Relaxed structures: Fd-3m SrPd2(110) on Fd-3m MgAl2O4(110)

1 cell of SrPd2(110) on 1 of MgAl2O4(110), with [1-10] along [1-10]; the film is strained by +2.9% and +2.9% in the plane and −2.4% along its normal. The learned potential PET-MAD placed the film on the substrate, for up to three pairs of terminations. DFT then relaxed up to 6 Å on each side of the interface, with the rest of the substrate held and the rest of the film rigid, and the same atoms of each slab alone.

The interface (28 Al, 14 Mg, 56 O, 20 Pd and 10 Sr atoms), relaxed in r2SCAN+rVV10:
128
Lattice="5.7005 0 0 0 8.0617 0 0 0 48" pbc="T T F"
O 3.697 4.549 7.157
O 2.929 1.198 7.362
Al 3.006 3.001 7.49
O 1.476 2.97 8.42
Mg 5.477 4.125 8.409
Mg 2.95 5.984 8.356
Al 1.571 0.89 8.636
O 1.402 7.169 8.565
O 4.378 7.204 8.673
Al 4.166 0.88 8.778
O 4.21 2.736 8.821
O 0.067 0.906 9.697
Al 0.059 6.991 9.849
O 2.78 1.151 9.979
Al 2.868 3.035 10.124
O 2.862 4.902 10.104
O 0.004 5.119 10.077
Mg 0.008 1.99 11.36
O 1.563 3.14 11.418
Al 1.419 5.048 11.384
Al 4.286 5.063 11.398
O 1.259 6.923 11.389
O 4.456 6.942 11.409
O 4.139 3.13 11.47
Mg 2.849 7.974 11.464
O 2.85 4.93 12.672
O 0 5.147 12.672
Al 2.85 3.023 12.825
Al 0 7.054 12.825
O 0 0.899 12.979
O 2.85 1.116 12.979
Al 1.425 1.008 14.25
Al 4.275 1.008 14.25
O 1.578 2.915 14.25
O 4.122 2.915 14.25
Mg 0 4.031 14.25
Mg 2.85 6.046 14.25
O 1.272 7.162 14.25
O 4.429 7.162 14.25
O 0 0.899 15.522
O 2.85 1.116 15.522
Al 2.85 3.023 15.675
Al 0 7.054 15.675
O 2.85 4.93 15.829
O 0 5.147 15.829
Mg 2.85 0 17.101
Mg 0 2.015 17.101
O 1.578 3.131 17.101
O 4.122 3.131 17.101
Al 1.425 5.039 17.101
Al 4.275 5.039 17.101
O 1.272 6.946 17.101
O 4.429 6.946 17.101
O 2.85 4.93 18.372
O 0 5.147 18.372
Al 2.85 3.023 18.526
Al 0 7.054 18.526
O 0 0.899 18.679
O 2.85 1.116 18.679
Al 1.425 1.008 19.951
Al 4.275 1.008 19.951
O 1.578 2.915 19.951
O 4.122 2.915 19.951
Mg 0 4.031 19.951
Mg 2.85 6.046 19.951
O 1.272 7.162 19.951
O 4.429 7.162 19.951
O 0 0.899 21.223
O 2.85 1.116 21.223
Al 2.85 3.023 21.376
Al 0 7.054 21.376
O 2.85 4.93 21.529
O 0 5.147 21.529
Mg 5.698 1.992 22.832
O 1.576 3.119 22.761
O 4.137 3.132 22.787
Al 1.416 5.044 22.802
Al 4.276 5.04 22.807
O 1.247 6.947 22.817
O 4.434 6.929 22.826
Mg 2.852 8.014 22.766
O 2.837 4.924 24.044
O 5.692 5.126 24.12
Al 2.861 3.02 24.154
O 2.924 1.102 24.313
Al 5.661 7.011 24.324
O 5.63 0.883 24.465
O 1.504 2.762 25.432
Al 1.49 0.943 25.509
O 1.301 7.232 25.613
Al 4.204 0.941 25.68
O 4.039 3.062 25.673
Mg 0.094 3.994 25.727
Mg 2.763 5.997 25.657
O 4.37 7.12 25.758
O 1.737 4.799 26.844
O 2.779 1.176 26.873
Al 2.618 3.155 26.902
Pd 0.049 1.729 27.78
Sr 0.241 6.535 27.784
Pd 4.302 3.688 28.977
Sr 3.002 0.672 29.145
Pd 1.498 3.654 29.147
Pd 2.977 5.739 30.306
Pd 0.086 1.672 30.417
Sr 0.082 4.964 31.504
Sr 2.942 2.84 31.747
Pd 1.514 7.781 31.727
Pd 4.364 7.791 31.746
Pd 2.931 5.79 33.04
Pd 0.096 1.798 33.053
Sr 2.942 0.734 34.388
Pd 1.518 3.781 34.388
Pd 4.364 3.788 34.39
Sr 0.092 6.838 34.389
Pd 0.089 1.77 35.741
Pd 2.94 5.802 35.741
Sr 2.939 2.803 37.025
Sr 0.089 4.792 37.025
Pd 1.523 7.812 37.13
Pd 4.357 7.813 37.131
Pd 0.094 1.732 38.365
Pd 2.942 5.884 38.498
Pd 1.515 3.829 39.549
Pd 4.369 3.827 39.55
Sr 0.091 6.638 39.927
Sr 2.943 1.102 40.015
Pd 0.093 1.862 40.935

The strained slab of Fd-3m SrPd2(110) alone (20 Pd and 10 Sr atoms), relaxed in r2SCAN+rVV10:
30
Lattice="5.7005 0 0 0 8.0617 0 0 0 26.88" pbc="T T F"
Pd 0.09 1.748 6.879
Sr 2.941 1.038 7.779
Sr 0.09 6.638 7.894
Pd 1.511 3.772 8.248
Pd 4.37 3.771 8.249
Pd 2.941 5.863 9.314
Pd 0.091 1.682 9.451
Pd 1.522 7.781 10.687
Pd 4.36 7.78 10.687
Sr 2.942 2.757 10.767
Sr 0.091 4.759 10.768
Pd 0.09 1.721 12.1
Pd 2.942 5.787 12.064
Sr 2.942 0.695 13.43
Pd 1.518 3.742 13.429
Pd 4.365 3.749 13.431
Sr 0.093 6.799 13.43
Pd 0.09 1.731 14.782
Pd 2.941 5.763 14.782
Sr 2.94 2.764 16.066
Sr 0.089 4.753 16.066
Pd 1.523 7.774 16.171
Pd 4.358 7.774 16.172
Pd 0.095 1.692 17.406
Pd 2.942 5.845 17.539
Pd 1.515 3.79 18.59
Pd 4.369 3.788 18.591
Sr 0.092 6.598 18.968
Sr 2.943 1.063 19.056
Pd 0.093 1.823 19.976

The interface (28 Al, 14 Mg, 56 O, 20 Pd and 10 Sr atoms), relaxed in r2SCAN+rVV10:
128
Lattice="5.7005 0 0 0 8.0617 0 0 0 46.08" pbc="T T F"
O 3.697 4.549 6.549
O 2.929 1.198 6.755
Al 3.006 3.001 6.883
Mg 2.95 5.984 7.748
O 1.476 2.97 7.812
Mg 5.477 4.125 7.801
Al 1.571 0.89 8.029
O 1.402 7.169 7.957
O 4.378 7.204 8.065
Al 4.166 0.88 8.17
O 4.21 2.736 8.214
O 0.067 0.906 9.089
Al 0.059 6.991 9.241
O 2.78 1.151 9.371
Al 2.868 3.035 9.516
O 2.862 4.902 9.497
O 0.004 5.119 9.47
Mg 0.008 1.99 10.753
O 1.563 3.14 10.811
Al 1.419 5.048 10.777
Al 4.286 5.063 10.791
O 1.259 6.923 10.782
O 4.456 6.942 10.802
O 4.139 3.13 10.863
Mg 2.849 7.974 10.856
O 2.85 4.93 12.065
O 0 5.147 12.065
Al 2.85 3.023 12.218
Al 0 7.054 12.218
O 0 0.899 12.371
O 2.85 1.116 12.371
Al 1.425 1.008 13.643
Al 4.275 1.008 13.643
O 1.578 2.915 13.643
O 4.122 2.915 13.643
Mg 0 4.031 13.643
Mg 2.85 6.046 13.643
O 1.272 7.162 13.643
O 4.429 7.162 13.643
O 0 0.899 14.915
O 2.85 1.116 14.915
Al 2.85 3.023 15.068
Al 0 7.054 15.068
O 2.85 4.93 15.221
O 0 5.147 15.221
Mg 2.85 0 16.493
Mg 0 2.015 16.493
O 1.578 3.131 16.493
O 4.122 3.131 16.493
Al 1.425 5.039 16.493
Al 4.275 5.039 16.493
O 1.272 6.946 16.493
O 4.429 6.946 16.493
O 2.85 4.93 17.765
O 0 5.147 17.765
Al 2.85 3.023 17.918
Al 0 7.054 17.918
O 0 0.899 18.072
O 2.85 1.116 18.072
Al 1.425 1.008 19.343
Al 4.275 1.008 19.343
O 1.578 2.915 19.343
O 4.122 2.915 19.343
Mg 0 4.031 19.343
Mg 2.85 6.046 19.343
O 1.272 7.162 19.343
O 4.429 7.162 19.343
O 0 0.899 20.615
O 2.85 1.116 20.615
Al 2.85 3.023 20.769
Al 0 7.054 20.769
O 2.85 4.93 20.922
O 0 5.147 20.922
Mg 0.003 1.998 22.218
O 1.565 3.135 22.189
O 4.125 3.125 22.159
Al 1.425 5.042 22.198
Al 4.285 5.046 22.196
O 1.267 6.934 22.209
O 4.454 6.949 22.206
Mg 2.848 8.019 22.162
O 2.861 4.926 23.445
O 0.015 5.129 23.511
Al 2.846 3.027 23.558
O 2.778 1.117 23.705
Al 0.043 7.028 23.703
O 0.062 0.913 23.859
O 4.209 2.749 24.839
Al 4.2 0.934 24.898
Mg 2.919 6.029 25.049
O 4.402 7.234 24.979
Al 1.495 0.969 25.069
O 1.672 3.033 25.106
Mg 5.636 3.978 25.1
O 1.326 7.168 25.094
O 4.008 4.774 26.177
O 2.912 1.164 26.295
Al 3.126 3.099 26.32
Sr 5.532 6.544 27.135
Pd 5.464 1.593 27.37
Pd 2.67 5.423 27.75
Sr 2.514 0.491 28.6
Pd 0.983 3.529 28.712
Pd 3.81 3.29 28.787
Pd 5.223 1.484 30.087
Pd 2.005 5.714 30.164
Sr 4.966 4.944 31.064
Sr 2.177 2.7 31.409
Pd 0.816 7.722 31.522
Pd 3.627 7.737 31.474
Pd 5.074 1.681 32.779
Pd 2.223 5.71 32.78
Sr 2.225 0.644 34.13
Pd 0.801 3.691 34.13
Pd 3.647 3.698 34.132
Sr 5.076 6.748 34.13
Pd 5.077 1.644 35.496
Pd 2.226 5.749 35.495
Sr 2.228 2.724 36.7
Sr 5.077 4.669 36.698
Pd 0.801 7.73 36.889
Pd 3.651 7.729 36.887
Pd 5.079 1.566 38.274
Pd 2.228 5.828 38.27
Pd 0.802 3.697 39.187
Pd 3.652 3.697 39.188
Sr 2.228 0.978 39.582
Sr 5.079 6.431 39.569

The strained slab of Fd-3m SrPd2(110) alone (20 Pd and 10 Sr atoms), relaxed in r2SCAN+rVV10:
30
Lattice="5.7005 0 0 0 8.0617 0 0 0 25.6" pbc="T T F"
Pd 5.084 1.76 6.77
Pd 2.234 5.686 6.77
Sr 2.234 0.868 7.619
Sr 5.084 6.574 7.617
Pd 0.808 3.722 8.107
Pd 3.658 3.722 8.107
Pd 5.082 1.645 9.359
Pd 2.232 5.798 9.359
Sr 2.231 2.697 10.633
Sr 5.081 4.746 10.633
Pd 0.806 7.752 10.644
Pd 3.657 7.752 10.644
Pd 5.08 1.706 12.011
Pd 2.229 5.735 12.011
Sr 2.232 0.669 13.361
Pd 0.807 3.716 13.361
Pd 3.654 3.723 13.363
Sr 5.082 6.773 13.362
Pd 5.083 1.669 14.728
Pd 2.233 5.774 14.727
Sr 2.234 2.749 15.931
Sr 5.084 4.694 15.929
Pd 0.808 7.755 16.12
Pd 3.657 7.754 16.118
Pd 5.085 1.591 17.505
Pd 2.235 5.853 17.501
Pd 0.808 3.722 18.418
Pd 3.659 3.722 18.419
Sr 2.234 1.003 18.813
Sr 5.085 6.457 18.8

The interface (28 Al, 14 Mg, 56 O, 20 Pd and 10 Sr atoms), relaxed in r2SCAN+rVV10:
128
Lattice="5.7005 0 0 0 8.0617 0 0 0 48" pbc="T T F"
O 3.697 4.549 7.263
O 2.929 1.198 7.469
Al 3.006 3.001 7.596
O 1.476 2.97 8.526
Mg 5.477 4.125 8.515
Mg 2.95 5.984 8.462
Al 1.571 0.89 8.743
O 1.402 7.169 8.671
O 4.378 7.204 8.779
Al 4.166 0.88 8.884
O 4.21 2.736 8.928
O 0.067 0.906 9.803
Al 0.059 6.991 9.955
O 2.78 1.151 10.085
Al 2.868 3.035 10.23
O 2.862 4.902 10.211
O 0.004 5.119 10.183
Mg 0.008 1.99 11.467
O 1.563 3.14 11.525
Al 1.419 5.048 11.491
Al 4.286 5.063 11.505
O 1.259 6.923 11.496
O 4.456 6.942 11.516
O 4.139 3.13 11.577
Mg 2.849 7.974 11.57
O 2.85 4.93 12.779
O 0 5.147 12.779
Al 2.85 3.023 12.932
Al 0 7.054 12.932
O 0 0.899 13.085
O 2.85 1.116 13.085
Al 1.425 1.008 14.357
Al 4.275 1.008 14.357
O 1.578 2.915 14.357
O 4.122 2.915 14.357
Mg 0 4.031 14.357
Mg 2.85 6.046 14.357
O 1.272 7.162 14.357
O 4.429 7.162 14.357
O 0 0.899 15.629
O 2.85 1.116 15.629
Al 2.85 3.023 15.782
Al 0 7.054 15.782
O 2.85 4.93 15.935
O 0 5.147 15.935
Mg 2.85 0 17.207
Mg 0 2.015 17.207
O 1.578 3.131 17.207
O 4.122 3.131 17.207
Al 1.425 5.039 17.207
Al 4.275 5.039 17.207
O 1.272 6.946 17.207
O 4.429 6.946 17.207
O 2.85 4.93 18.479
O 0 5.147 18.479
Al 2.85 3.023 18.632
Al 0 7.054 18.632
O 0 0.899 18.786
O 2.85 1.116 18.786
Al 1.425 1.008 20.057
Al 4.275 1.008 20.057
O 1.578 2.915 20.057
O 4.122 2.915 20.057
Mg 0 4.031 20.057
Mg 2.85 6.046 20.057
O 1.272 7.162 20.057
O 4.429 7.162 20.057
O 0 0.899 21.329
O 2.85 1.116 21.329
Al 2.85 3.023 21.483
Al 0 7.054 21.483
O 2.85 4.93 21.636
O 0 5.147 21.636
Mg 5.698 1.996 22.93
O 1.561 3.139 22.887
O 4.131 3.136 22.893
Al 1.415 5.042 22.909
Al 4.278 5.047 22.902
O 1.25 6.934 22.934
O 4.447 6.935 22.908
Mg 2.85 7.995 22.852
O 2.848 4.916 24.151
O 5.69 5.12 24.232
O 2.815 1.152 24.333
Al 2.842 3.043 24.292
Al 5.697 7.009 24.472
O 5.693 0.95 24.606
Al 4.126 0.938 25.643
Al 1.514 0.957 25.613
O 4.095 2.814 25.726
O 1.552 2.918 25.719
Mg 2.884 6.021 25.72
O 4.349 7.232 25.678
Mg 5.624 3.926 25.761
O 1.332 7.201 25.769
O 2.784 1.068 26.909
Al 2.772 3.09 27.165
O 3.203 4.869 27.222
Sr 2.172 7.425 28.498
Pd 0.794 2.292 28.938
Sr 4.867 5.13 28.955
Pd 3.758 2.167 29.22
Pd 5.19 0.091 30.135
Pd 2.188 4.225 30.207
Pd 0.83 6.21 31.542
Pd 3.654 6.239 31.528
Sr 2.242 1.146 31.585
Sr 5.141 3.175 31.673
Pd 5.101 0.17 32.877
Pd 2.276 4.194 32.899
Pd 0.839 2.177 34.269
Pd 3.686 2.184 34.272
Sr 5.114 5.234 34.27
Sr 2.263 7.192 34.27
Pd 5.111 0.166 35.623
Pd 2.262 4.197 35.622
Sr 2.261 1.164 36.959
Sr 5.112 3.203 36.959
Pd 0.836 6.214 37.008
Pd 3.687 6.214 37.008
Pd 5.116 0.127 38.266
Pd 2.264 4.239 38.264
Pd 0.841 2.183 39.48
Pd 3.689 2.184 39.482
Sr 5.115 4.998 40.017
Sr 2.266 7.426 40.01
Pd 5.115 0.253 40.846
Pd 2.267 4.118 40.846

The strained slab of Fd-3m SrPd2(110) alone (20 Pd and 10 Sr atoms), relaxed in r2SCAN+rVV10:
30
Lattice="5.7005 0 0 0 8.0617 0 0 0 25.6" pbc="T T F"
Sr 5.1 4.926 6.787
Sr 2.25 7.508 6.778
Pd 0.823 2.182 7.145
Pd 3.674 2.182 7.144
Pd 5.099 0.04 8.097
Pd 2.249 4.322 8.098
Pd 0.823 6.212 9.474
Pd 3.673 6.212 9.474
Sr 2.248 1.203 9.641
Sr 5.098 3.158 9.643
Pd 5.097 0.148 10.857
Pd 2.247 4.214 10.857
Pd 0.824 2.176 12.238
Pd 3.67 2.183 12.24
Sr 5.099 5.233 12.238
Sr 2.248 7.191 12.238
Pd 5.096 0.164 13.591
Pd 2.246 4.196 13.59
Sr 2.245 1.163 14.927
Sr 5.096 3.202 14.927
Pd 0.821 6.213 14.976
Pd 3.672 6.213 14.976
Pd 5.101 0.126 16.234
Pd 2.249 4.238 16.232
Pd 0.826 2.182 17.448
Pd 3.673 2.183 17.45
Sr 5.1 4.997 17.985
Sr 2.251 7.425 17.978
Pd 5.1 0.252 18.815
Pd 2.252 4.117 18.814
